Relaxed surfaces of SbAsO5 (C2/c)

Miller indices refer to the conventional cell with roughly a = 7.0 Å, b = 8.1 Å, c = 7.3 Å, beta = 116.5°. A slab's termination, or an adsorbate's site, needn't be the most stable one. Unless it was free, the lattice is the bulk crystal's, which may come from another functional.

A (22-1) slab (16 As, 80 O and 16 Sb atoms), relaxed in r2SCAN+rVV10 with the first 38 atoms held:
112
Lattice="10.8423 0 0 0.5292 12.9866 0 0 0 24.9041" pbc="T T F"
O 4.036 5.717 10.643
O 9.457 5.717 10.643
O 1.883 12.565 10.661
O 7.304 12.565 10.661
Sb 1.162 3.315 11.138
Sb 6.583 3.315 11.138
O 3.709 0.914 11.634
O 9.131 0.914 11.634
O 0.97 7.051 11.616
O 6.391 7.051 11.616
O 1.045 1.749 12.237
O 6.466 1.749 12.237
O 2.757 3.837 12.234
O 8.178 3.837 12.234
As 3.978 4.992 12.167
As 9.399 4.992 12.167
O 4.636 9.055 12.395
O 10.057 9.055 12.395
Sb 2.059 0.137 12.452
Sb 7.481 0.137 12.452
O 5.433 4.206 12.509
O 10.854 4.206 12.509
As 0.67 8.268 12.737
As 6.091 8.268 12.737
O 1.891 9.424 12.67
O 7.312 9.424 12.67
O 3.603 11.511 12.667
O 9.024 11.511 12.667
O 3.678 6.209 13.288
O 9.099 6.209 13.288
O 0.939 12.347 13.27
O 6.36 12.347 13.27
Sb 3.486 9.945 13.766
Sb 8.907 9.945 13.766
O 2.765 0.695 14.243
O 8.186 0.695 14.243
O 0.612 7.544 14.262
O 6.033 7.544 14.262
O 3.122 8.443 7.212
O 8.485 8.594 7.17
O 0.492 9.066 7.177
O 9.753 11.139 7.211
Sb 8.931 12.867 7.233
O 5.876 9.264 7.318
O 3.69 11.207 7.634
O 0.811 6.405 7.727
O 6.238 6.539 7.704
As 1.619 7.921 7.767
As 7.018 8.065 7.824
O 2.298 11.45 7.903
O 7.229 12.217 8.011
Sb 9.861 9.604 8.392
Sb 4.341 9.553 8.566
O 9.371 0.428 8.915
O 4.086 0.5 8.888
O 4.453 7.921 9.543
O 1.712 7.95 9.461
O 7.151 7.984 9.509
O 9.873 7.996 9.473
As 7.127 11.389 9.501
O 8.449 10.324 9.587
O 11.16 10.62 9.619
As 1.889 11.227 9.638
O 7.73 2.422 9.741
O 5.673 10.587 9.705
O 2.319 2.458 9.8
Sb 5.76 6.54 9.837
Sb 0.301 6.564 9.827
As 3.799 1.582 10.049
O 10.408 2.754 10.022
O 1.221 4.899 9.992
O 6.731 4.903 9.982
O 3.085 10.112 10.039
As 9.176 1.625 10.109
O 4.958 2.863 10.133
O 5.111 10.397 14.771
As 0.893 11.635 14.795
O 6.984 3.148 14.865
O 3.338 8.357 14.922
O 8.848 8.362 14.912
O 10.503 10.506 14.882
As 6.27 11.679 14.855
Sb 4.309 6.72 15.067
Sb 9.768 6.697 15.077
O 7.75 10.804 15.104
O 4.396 2.673 15.2
O 2.34 10.839 15.163
As 8.179 2.034 15.266
O 9.751 2.64 15.286
O 1.62 2.936 15.32
As 2.943 1.87 15.405
O 2.918 5.277 15.395
O 5.616 5.34 15.36
O 8.357 5.311 15.443
O 11.038 5.264 15.431
O 0.697 12.832 15.989
O 5.983 12.762 16.015
Sb 5.728 3.708 16.338
Sb 0.208 3.657 16.512
O 2.84 1.043 16.895
O 7.77 1.81 17.001
As 3.051 5.195 17.079
As 8.45 5.341 17.138
O 3.831 6.721 17.199
O 9.258 6.856 17.176
O 6.378 2.053 17.27
O 4.193 3.998 17.586
Sb 1.137 0.393 17.671
O 0.316 2.121 17.694
O 9.577 4.195 17.727
O 1.584 4.667 17.734
O 6.947 4.819 17.692
